Relaxed surfaces of CrNb14B30 (P6/mmm)

Miller indices refer to the conventional cell with roughly a = 5.4 Å, c = 16.5 Å. A slab's termination, or an adsorbate's site, needn't be the most stable one. Unless it was free, the lattice is the bulk crystal's, which may come from another functional.

A (10-13) slab (90 B, 3 Cr and 42 Nb atoms, net moment 8.4 μB), relaxed in r2SCAN with the first 51 atoms held:
135
Lattice="5.3603 0 0 2.6802 21.6645 0 0 0 25.3371" pbc="T T F"
Nb 5.36 10.723 10.702
B 4.452 8.474 10.835
B 6.269 8.474 10.835
Nb 5.36 6.199 10.946
B 0.896 3.932 11.059
B 4.464 3.932 11.059
Nb 5.36 1.661 11.178
B 3.573 21.059 11.294
B 7.148 21.059 11.294
Nb 2.68 18.796 11.417
B 3.569 16.521 11.528
B 7.152 16.521 11.528
Nb 2.68 14.252 11.644
B 1.794 11.969 11.765
B 3.566 11.969 11.765
Cr 2.68 9.728 11.888
B 1.794 7.488 12.01
B 3.566 7.488 12.01
Nb 2.68 5.204 12.131
B 1.792 2.935 12.247
B 3.569 2.935 12.247
Nb 2.68 0.661 12.359
B 4.468 20.062 12.482
B 6.253 20.062 12.482
Nb 5.36 17.796 12.598
B 4.464 15.524 12.717
B 6.256 15.524 12.717
Nb 5.36 13.257 12.829
B 4.452 10.982 12.94
B 6.269 10.982 12.94
Nb 5.36 8.733 13.073
B 0.886 6.476 13.216
B 4.474 6.476 13.216
Nb 5.36 4.19 13.3
B 0.896 1.938 13.436
B 4.464 1.938 13.436
Nb 2.68 21.33 13.544
B 3.575 19.068 13.666
B 7.145 19.068 13.666
Nb 2.68 16.806 13.787
B 3.576 14.535 13.896
B 7.145 14.535 13.896
Nb 2.68 12.282 14.031
B 1.794 9.996 14.116
B 3.566 9.996 14.116
Nb 2.68 7.739 14.258
B 1.772 5.49 14.391
B 3.589 5.49 14.391
Nb 2.68 3.215 14.502
B 1.784 0.948 14.615
B 3.576 0.948 14.615
B 1.833 7.023 7.565
B 3.527 7.023 7.564
Nb 2.68 9.181 7.589
B 1.838 2.457 7.781
B 3.523 2.457 7.782
Nb 2.68 4.695 7.794
Nb 2.68 0.155 8.026
B 4.519 19.575 8.022
B 6.202 19.575 8.022
B 4.523 15.027 8.288
B 6.197 15.027 8.288
Nb 5.36 17.248 8.259
B 4.481 10.48 8.441
B 6.24 10.48 8.441
B 0.871 5.934 8.52
B 4.489 5.934 8.519
Cr 5.36 12.773 8.534
Nb 5.36 8.216 8.621
B 0.869 1.391 8.737
B 4.492 1.391 8.737
Nb 5.36 3.678 8.814
B 3.553 18.509 8.981
B 7.168 18.509 8.981
Nb 2.68 20.795 9.054
B 1.794 13.949 9.238
B 3.566 13.949 9.238
Nb 2.68 16.24 9.289
Nb 2.68 11.733 9.547
B 1.793 9.488 9.689
B 3.567 9.488 9.689
Nb 2.68 7.185 9.804
B 1.779 4.957 9.88
B 3.581 4.957 9.88
Nb 2.68 2.686 10.035
B 1.78 0.423 10.107
B 3.58 0.423 10.107
B 4.459 17.548 10.343
B 6.261 17.548 10.343
Nb 5.36 19.811 10.272
Nb 5.361 15.284 10.538
B 4.463 13.001 10.574
B 6.257 13.001 10.574
Nb 5.36 20.324 14.68
Nb 5.36 15.789 14.926
B 4.46 18.043 14.854
B 6.26 18.043 14.854
Nb 5.36 11.256 15.142
B 4.465 13.508 15.08
B 6.255 13.508 15.08
B 4.474 8.967 15.31
B 6.247 8.967 15.31
Cr 5.36 6.749 15.364
B 0.887 4.48 15.539
B 4.473 4.48 15.539
Nb 5.36 2.161 15.648
Nb 2.68 19.314 15.889
B 3.551 21.578 15.929
B 7.169 21.578 15.928
Nb 2.68 14.792 16.133
B 3.551 17.071 16.218
B 7.17 17.071 16.219
Nb 2.68 10.26 16.359
B 1.809 12.545 16.443
B 3.552 12.545 16.443
Nb 2.68 5.751 16.577
B 1.81 8.039 16.65
B 3.55 8.039 16.65
Nb 2.68 1.179 16.792
B 1.815 3.519 16.914
B 3.546 3.519 16.914
Nb 5.361 18.32 16.936
B 4.514 20.549 16.925
B 6.207 20.549 16.925
Nb 5.36 13.78 17.167
B 4.517 16.012 17.176
B 6.204 16.012 17.176
Nb 5.36 9.284 17.401
B 4.516 11.482 17.398
B 6.205 11.482 17.398
B 4.529 6.961 17.538
B 6.192 6.961 17.538
Nb 5.36 4.756 17.614
B 0.807 2.527 17.819
B 4.553 2.527 17.819

A (10-13) slab (90 B, 3 Cr and 42 Nb atoms, net moment 8.2 μB), relaxed in r2SCAN with the first 51 atoms held:
135
Lattice="5.3603 0 0 2.6802 21.6645 0 0 0 25.3287" pbc="T T F"
Nb 2.68 9.183 10.714
B 1.784 6.917 10.827
B 3.576 6.917 10.827
Nb 2.68 4.645 10.946
B 1.788 2.378 11.062
B 3.573 2.378 11.062
Nb 2.68 0.115 11.185
B 4.472 19.505 11.296
B 6.249 19.505 11.296
Nb 5.36 17.236 11.412
B 4.474 14.953 11.533
B 6.246 14.953 11.533
Cr 5.36 12.712 11.656
B 4.474 10.472 11.779
B 6.246 10.472 11.779
Nb 5.36 8.188 11.899
B 0.888 5.919 12.015
B 4.472 5.919 12.015
Nb 5.36 3.645 12.127
B 0.892 1.382 12.25
B 4.468 1.382 12.25
Nb 2.68 20.78 12.366
B 3.576 18.508 12.485
B 7.145 18.508 12.485
Nb 2.68 16.242 12.598
B 1.772 13.966 12.708
B 3.589 13.966 12.708
Nb 2.68 11.717 12.841
B 1.794 9.46 12.984
B 3.566 9.46 12.984
Nb 2.68 7.174 13.068
B 1.784 4.922 13.204
B 3.576 4.922 13.204
Nb 2.68 2.65 13.312
B 1.785 0.388 13.434
B 3.575 0.388 13.434
Nb 5.36 19.79 13.556
B 4.464 17.519 13.664
B 6.256 17.519 13.664
Nb 5.36 15.266 13.799
B 4.474 12.98 13.884
B 6.246 12.98 13.884
Nb 5.36 10.723 14.026
B 4.452 8.474 14.159
B 6.269 8.474 14.159
Nb 5.36 6.199 14.27
B 0.896 3.932 14.383
B 4.464 3.932 14.383
Nb 5.36 1.661 14.502
B 3.573 21.059 14.618
B 7.148 21.059 14.618
B 0.847 5.455 7.564
B 4.513 5.455 7.564
Nb 5.36 7.602 7.561
B 0.841 0.89 7.785
B 4.519 0.89 7.785
Nb 5.36 3.125 7.794
Nb 2.68 20.224 8.032
B 3.516 17.996 8.057
B 7.204 17.996 8.057
B 1.845 13.54 8.303
B 3.515 13.541 8.303
Cr 2.68 15.718 8.332
B 1.804 8.925 8.421
B 3.556 8.925 8.421
B 1.809 4.368 8.521
B 3.551 4.368 8.521
Nb 2.68 11.258 8.512
Nb 2.68 6.645 8.616
B 4.489 21.488 8.744
B 6.232 21.488 8.744
Nb 2.68 2.112 8.815
B 4.473 16.926 9.007
B 6.247 16.926 9.007
Nb 5.36 19.219 9.052
B 4.491 12.452 9.244
B 6.229 12.452 9.245
Nb 5.36 14.715 9.338
Nb 5.36 10.175 9.514
B 4.464 7.941 9.653
B 6.256 7.941 9.653
Nb 5.36 5.655 9.813
B 0.9 3.403 9.875
B 4.46 3.403 9.875
Nb 5.36 1.135 10.04
B 3.582 20.534 10.112
B 7.139 20.534 10.112
Nb 2.68 18.278 10.31
B 3.572 15.993 10.351
B 7.148 15.992 10.35
Nb 2.68 13.723 10.541
B 1.766 11.476 10.607
B 3.594 11.476 10.607
Nb 2.68 18.774 14.683
B 3.576 16.492 14.849
B 7.145 16.492 14.849
Nb 2.68 14.238 14.912
Cr 2.68 9.717 15.15
B 1.794 11.948 15.081
B 3.566 11.948 15.081
B 1.789 7.459 15.319
B 3.572 7.46 15.319
Nb 2.68 5.196 15.388
B 1.784 2.914 15.557
B 3.576 2.914 15.557
Nb 2.68 0.609 15.651
Nb 5.36 17.767 15.89
B 4.489 20.026 15.932
B 6.232 20.026 15.932
Nb 5.36 13.241 16.132
B 4.487 15.523 16.211
B 6.234 15.522 16.211
Nb 5.361 8.722 16.36
B 4.489 11.015 16.421
B 6.231 11.015 16.421
Nb 5.36 4.2 16.603
B 0.868 6.484 16.681
B 4.493 6.484 16.681
Nb 2.681 21.295 16.801
B 0.866 1.961 16.942
B 4.494 1.96 16.941
Nb 2.68 16.774 16.935
B 3.527 18.997 16.929
B 7.194 18.997 16.928
Nb 2.68 12.258 17.173
B 1.836 14.462 17.165
B 3.524 14.462 17.166
B 1.848 9.932 17.315
B 3.513 9.932 17.315
Nb 2.68 7.726 17.386
Nb 2.68 3.197 17.645
B 1.836 5.427 17.637
B 3.524 5.428 17.637
B 1.873 0.959 17.836
B 3.488 0.959 17.836

A (0001) slab (30 B, 1 Cr and 14 Nb atoms, net moment 3.2 μB), relaxed in r2SCAN with the first 18 atoms held:
45
Lattice="5.3603 0 0 -2.6802 4.6422 0 0 0 29.7379" pbc="T T F"
B 1.792 0 12.363
B 3.569 0 12.363
B -0.896 1.552 12.363
B 0.896 1.552 12.363
B -1.784 3.091 12.363
B 1.784 3.091 12.363
Nb 0 0 14.026
Nb 2.68 1.547 14.033
Nb 0 3.095 14.033
B 1.785 0 15.688
B 3.575 0 15.688
B -0.892 1.546 15.688
B 0.892 1.546 15.688
B -1.788 3.096 15.688
B 1.788 3.096 15.688
Nb 0 0 17.349
Nb 2.68 1.547 17.342
Nb 0 3.095 17.342
Cr 0 0 7.554
Nb 2.68 1.547 7.554
Nb 0 3.095 7.554
B 1.781 0 9.011
B 3.579 0 9.011
B -0.89 1.542 9.011
B 0.89 1.542 9.011
B -1.79 3.1 9.011
B 1.79 3.1 9.011
Nb 0 0 10.731
Nb 2.68 1.547 10.703
Nb 0 3.095 10.703
B 1.787 0 19.012
B 3.573 0 19.012
B -0.894 1.548 19.012
B 0.894 1.548 19.012
B -1.786 3.094 19.012
B 1.786 3.094 19.012
Nb 0 0 20.632
Nb 2.68 1.547 20.628
Nb 0 3.095 20.628
B 1.788 0 22.293
B 3.573 0 22.293
B -0.894 1.548 22.293
B 0.894 1.548 22.293
B -1.786 3.094 22.293
B 1.786 3.094 22.293

A (10-12) slab (90 B, 3 Cr and 42 Nb atoms, net moment 7.6 μB), relaxed in r2SCAN:
135
Lattice="5.3603 0 0 0 19.0158 0 0 0 28.8145" pbc="T T F"
Nb 0 10.123 7.653
B 0.842 7.967 8.013
B 4.519 7.967 8.013
B 1.821 11.474 8.272
B 3.539 11.474 8.272
Nb 0 5.74 8.662
Nb 2.68 9.292 8.814
B 0.842 3.557 9.062
B 4.518 3.557 9.062
B 1.809 7.081 9.142
B 3.551 7.081 9.142
Nb 0 12.905 9.09
B 0.911 10.793 9.631
B 4.449 10.793 9.631
Nb 0 1.345 9.71
B 1.836 14.327 9.797
B 3.524 14.327 9.797
Nb 2.68 4.94 9.853
B 0.843 18.169 10.095
B 4.517 18.169 10.095
B 1.811 2.691 10.194
B 3.549 2.691 10.194
Nb 0 8.584 10.191
Cr 2.68 12.234 10.311
Nb 0 15.892 10.597
B 0.902 6.388 10.659
B 4.459 6.388 10.659
Nb 2.68 0.545 10.905
B 1.798 10.012 10.939
B 3.562 10.012 10.939
B 0.912 13.649 11.125
B 4.448 13.649 11.125
Nb 0 4.198 11.243
B 1.805 17.328 11.249
B 3.556 17.328 11.249
Nb 2.68 7.794 11.492
B 0.9 1.995 11.711
B 4.46 1.995 11.711
Nb 0 11.458 11.74
Nb 2.68 15.179 11.921
B 1.793 5.595 12.001
B 3.567 5.595 12.001
B 0.887 9.259 12.317
B 4.473 9.259 12.317
Nb 0 18.805 12.274
Nb 2.68 3.408 12.543
B 1.796 12.906 12.474
B 3.564 12.906 12.474
B 0.892 16.584 12.703
B 4.468 16.584 12.703
Nb 0 7.021 12.824
B 1.794 1.21 13.055
B 3.567 1.21 13.055
Nb 2.68 10.7 13.073
Nb 0 14.373 13.267
B 0.9 4.841 13.379
B 4.461 4.841 13.379
B 1.777 8.493 13.621
B 3.583 8.493 13.621
Nb 2.68 18.029 13.576
Nb 0 2.642 13.9
B 0.888 12.147 13.851
B 4.472 12.147 13.851
B 1.789 15.829 14.089
B 3.572 15.829 14.089
Nb 2.68 6.264 14.192
B 0.902 0.442 14.407
B 4.458 0.442 14.407
Cr 0 9.95 14.407
Nb 2.68 13.636 14.622
B 1.789 4.071 14.726
B 3.572 4.071 14.726
Nb 0 17.258 14.915
B 0.888 7.753 14.964
B 4.472 7.753 14.964
Nb 2.68 1.871 15.239
B 1.777 11.407 15.193
B 3.583 11.407 15.193
B 0.9 15.059 15.436
B 4.461 15.059 15.436
Nb 0 5.527 15.547
Nb 2.68 9.199 15.741
B 1.794 18.69 15.76
B 3.567 18.69 15.76
Nb 0 12.879 15.991
B 0.892 3.315 16.111
B 4.468 3.315 16.111
B 1.796 6.994 16.34
B 3.564 6.994 16.34
Nb 2.68 16.492 16.272
Nb 0 1.095 16.541
B 0.887 10.641 16.498
B 4.473 10.641 16.498
B 1.793 14.304 16.813
B 3.567 14.304 16.813
Nb 2.68 4.721 16.893
Nb 0 8.441 17.075
B 0.9 17.904 17.103
B 4.46 17.904 17.103
Nb 2.68 12.106 17.322
B 1.805 2.571 17.565
B 3.556 2.571 17.565
Nb 0 15.702 17.571
B 0.912 6.251 17.689
B 4.448 6.251 17.689
Nb 2.68 0.339 17.91
B 1.798 9.888 17.875
B 3.562 9.888 17.875
Nb 0 4.007 18.218
B 0.902 13.511 18.156
B 4.459 13.511 18.156
Cr 2.68 7.666 18.504
Nb 0 11.315 18.624
B 1.811 17.209 18.621
B 3.549 17.209 18.621
B 0.843 1.731 18.719
B 4.517 1.731 18.719
B 1.836 5.573 19.018
B 3.524 5.573 19.018
Nb 2.68 14.959 18.961
Nb 0 18.555 19.104
B 0.911 9.106 19.183
B 4.449 9.106 19.183
Nb 0 6.994 19.725
B 1.809 12.819 19.672
B 3.551 12.819 19.672
B 0.842 16.342 19.753
B 4.518 16.342 19.753
Nb 2.68 10.608 20
Nb 0 14.159 20.153
B 1.821 8.426 20.542
B 3.539 8.426 20.542
B 0.842 11.933 20.802
B 4.519 11.933 20.802
Nb 0 9.777 21.162

A (10-10) slab (90 B, 3 Cr and 42 Nb atoms, net moment 9.4 μB), relaxed in r2SCAN with the first 45 atoms held:
135
Lattice="5.3603 0 0 0 16.5953 0 0 0 27.1722" pbc="T T F"
Cr 2.68 0 12.032
B 0.908 1.637 12.032
B 4.452 1.637 12.032
Nb 2.68 3.334 12.032
B 0.888 4.973 12.032
B 4.472 4.973 12.032
Nb 2.68 6.636 12.032
B 0.895 8.298 12.032
B 4.465 8.298 12.032
Nb 2.68 9.959 12.032
B 0.888 11.623 12.032
B 4.472 11.623 12.032
Nb 2.68 13.261 12.032
B 0.908 14.958 12.032
B 4.452 14.958 12.032
Nb 0 0 13.58
B 1.794 1.637 13.566
B 3.566 1.637 13.566
Nb 0 3.309 13.58
B 1.784 4.973 13.584
B 3.576 4.973 13.584
Nb 0 6.643 13.58
B 1.788 8.298 13.578
B 3.573 8.298 13.578
Nb 0 9.952 13.58
B 1.784 11.623 13.584
B 3.576 11.623 13.584
Nb 0 13.286 13.58
B 1.794 14.958 13.566
B 3.566 14.958 13.566
Nb 2.68 0 15.127
B 0.886 1.637 15.14
B 4.474 1.637 15.14
Nb 2.68 3.309 15.127
B 0.896 4.973 15.123
B 4.464 4.973 15.123
Nb 2.68 6.643 15.127
B 0.892 8.298 15.129
B 4.468 8.298 15.129
Nb 2.68 9.952 15.127
B 0.896 11.623 15.123
B 4.464 11.623 15.123
Nb 2.68 13.286 15.127
B 0.886 14.958 15.14
B 4.474 14.958 15.14
B 1.82 1.654 7.42
B 3.54 1.654 7.42
B 1.82 4.978 7.391
B 3.54 4.978 7.391
B 1.819 8.298 7.386
B 3.541 8.298 7.386
B 1.82 11.618 7.391
B 3.54 11.618 7.391
B 1.82 14.941 7.42
B 3.54 14.941 7.42
Nb 0 3.32 7.458
Nb 0 6.635 7.463
Nb 0 9.96 7.463
Nb 0 13.276 7.458
Cr 0 0 7.555
Nb 2.68 0 8.926
B 0.89 1.644 8.912
B 4.471 1.644 8.912
Nb 2.68 3.319 8.917
B 0.893 4.966 8.912
B 4.467 4.966 8.912
Nb 2.68 6.635 8.901
B 0.896 8.298 8.91
B 4.465 8.298 8.91
Nb 2.68 9.96 8.901
B 0.893 11.629 8.912
B 4.467 11.629 8.912
Nb 2.68 13.276 8.917
B 0.89 14.951 8.912
B 4.471 14.951 8.912
Nb 0 0 10.501
B 1.792 1.641 10.502
B 3.569 1.641 10.502
Nb 0 3.305 10.488
B 1.784 4.975 10.478
B 3.576 4.975 10.478
Nb 0 6.643 10.484
B 1.788 8.298 10.478
B 3.572 8.298 10.478
Nb 0 9.953 10.484
B 1.784 11.62 10.478
B 3.576 11.62 10.478
Nb 0 13.29 10.488
B 1.792 14.954 10.502
B 3.569 14.954 10.502
Cr 0 0 16.691
B 1.772 1.641 16.665
B 3.588 1.641 16.665
Nb 0 3.336 16.668
B 1.79 4.975 16.674
B 3.57 4.975 16.674
Nb 0 6.632 16.672
B 1.786 8.298 16.679
B 3.575 8.298 16.679
Nb 0 9.963 16.672
B 1.79 11.62 16.674
B 3.57 11.62 16.674
Nb 0 13.259 16.668
B 1.772 14.954 16.665
B 3.588 14.954 16.665
Nb 2.68 0 18.25
B 0.888 1.64 18.207
B 4.472 1.64 18.207
B 0.899 4.973 18.245
B 4.462 4.973 18.245
B 0.894 8.298 18.244
B 4.466 8.298 18.244
B 0.899 11.622 18.245
B 4.462 11.622 18.245
B 0.888 14.956 18.207
B 4.472 14.956 18.207
Nb 2.68 3.309 18.254
Nb 2.68 6.636 18.253
Nb 2.68 9.959 18.253
Nb 2.68 13.286 18.254
Nb 0 0 19.674
B 1.813 1.66 19.745
B 3.547 1.66 19.745
Nb 0 3.302 19.679
Nb 0 6.636 19.694
Nb 0 9.96 19.694
Nb 0 13.293 19.679
B 1.813 14.936 19.745
B 3.547 14.936 19.745
B 1.818 4.976 19.765
B 3.543 4.976 19.765
B 1.819 8.298 19.77
B 3.542 8.298 19.77
B 1.818 11.619 19.765
B 3.543 11.619 19.765
